Relaxed structures: Fm-3m LiBr(100) on Pm-3m KMgH3(100)

2 cells of LiBr(100) on 2 of KMgH3(100), with [010] along [011]; the film is strained by +3.3% and +3.3% in the plane and −1.8% along its normal. The learned potential PET-MAD placed the film on the substrate, for up to three pairs of terminations. DFT then relaxed up to 6 Å on each side of the interface, with the rest of the substrate held and the rest of the film rigid, and the same atoms of each slab alone.

The interface (14 Br, 30 H, 10 K, 14 Li and 10 Mg atoms), relaxed in r2SCAN+rVV10:
78
Lattice="3.9735 3.9735 0 -3.9735 3.9735 0 0 0 51.84" pbc="T T F"
H 1.977 1.982 6.604
K -0.002 7.941 6.665
Mg -1.986 5.955 8.48
H -0.066 1.938 8.632
H -2.037 3.908 8.635
H 2.034 4.033 8.633
H 0.061 6.008 8.633
Mg 1.986 5.956 8.844
H 1.984 1.985 10.585
K -0.003 3.971 10.581
K 0 7.946 10.62
H 1.984 5.961 10.702
Mg -1.987 1.987 12.614
H 0 1.987 12.614
Mg 1.987 1.987 12.614
H -1.987 3.974 12.614
H 1.987 3.973 12.614
H 0 5.96 12.614
K 0 0 14.6
H -1.987 1.987 14.6
H 1.987 1.987 14.6
K 0 3.974 14.6
Mg -1.987 1.987 16.587
H 0 1.987 16.587
Mg 1.987 1.987 16.587
H -1.987 3.974 16.587
H 1.987 3.973 16.587
H 0 5.96 16.587
K 0 0 18.574
H -1.987 1.987 18.574
H 1.987 1.987 18.574
K 0 3.974 18.574
Mg -1.987 1.987 20.561
H 0 1.987 20.561
Mg 1.987 1.987 20.561
H -1.987 3.974 20.561
H 1.987 3.973 20.561
H 0 5.96 20.561
H 1.98 1.979 22.477
K -0.002 3.971 22.542
H -1.984 1.989 22.592
K 3.973 3.972 22.598
Mg -1.985 5.959 24.337
H 1.943 3.919 24.531
H -0.053 5.913 24.529
H 0.05 2.024 24.563
H -1.945 4.021 24.559
Mg 1.977 5.952 24.687
K 0.008 3.969 26.394
H 1.926 5.912 26.613
Li 1.833 5.84 28.579
Br 3.481 3.539 28.951
Br -0.437 3.601 29.354
Li 1.677 1.711 29.514
Li 3.52 3.588 31.846
Br 1.533 5.567 31.906
Br 1.521 1.583 31.959
Li -0.44 3.583 31.992
Li 1.533 1.592 34.594
Br -0.453 3.579 34.594
Br 3.52 3.579 34.594
Li 1.533 5.566 34.594
Br 1.533 1.592 37.264
Li -0.453 3.579 37.264
Li 3.52 3.579 37.264
Br 1.533 5.566 37.264
Li 1.533 1.592 39.935
Br -0.453 3.579 39.935
Br 3.52 3.579 39.935
Li 1.533 5.566 39.935
Br 1.532 1.588 42.566
Li -0.439 3.589 42.646
Li 3.535 3.589 42.646
Br 1.532 5.562 42.566
Li 1.537 1.596 45.099
Li 1.537 5.569 45.099
Br -0.451 3.575 45.314
Br 3.523 3.575 45.314

The strained slab of Fm-3m LiBr(100) alone (14 Br and 14 Li atoms), relaxed in r2SCAN+rVV10:
28
Lattice="3.9735 3.9735 0 -3.9735 3.9735 0 0 0 30.24" pbc="T T F"
Br -0.458 3.567 7.071
Br 3.515 3.567 7.071
Li 1.528 1.584 7.286
Li 1.528 5.557 7.286
Li -0.46 3.572 9.739
Li 3.514 3.572 9.739
Br 1.528 1.583 9.819
Br 1.528 5.556 9.819
Li 1.527 1.585 12.449
Br -0.459 3.572 12.449
Br 3.514 3.572 12.449
Li 1.527 5.559 12.449
Br 1.527 1.585 15.12
Li -0.459 3.572 15.12
Li 3.514 3.572 15.12
Br 1.527 5.559 15.12
Li 1.527 1.585 17.79
Br -0.459 3.572 17.79
Br 3.514 3.572 17.79
Li 1.527 5.559 17.79
Br 1.526 1.581 20.421
Br 1.526 5.554 20.421
Li -0.445 3.582 20.502
Li 3.529 3.582 20.502
Li 1.531 1.588 22.954
Li 1.531 5.562 22.954
Br -0.457 3.568 23.169
Br 3.517 3.568 23.169
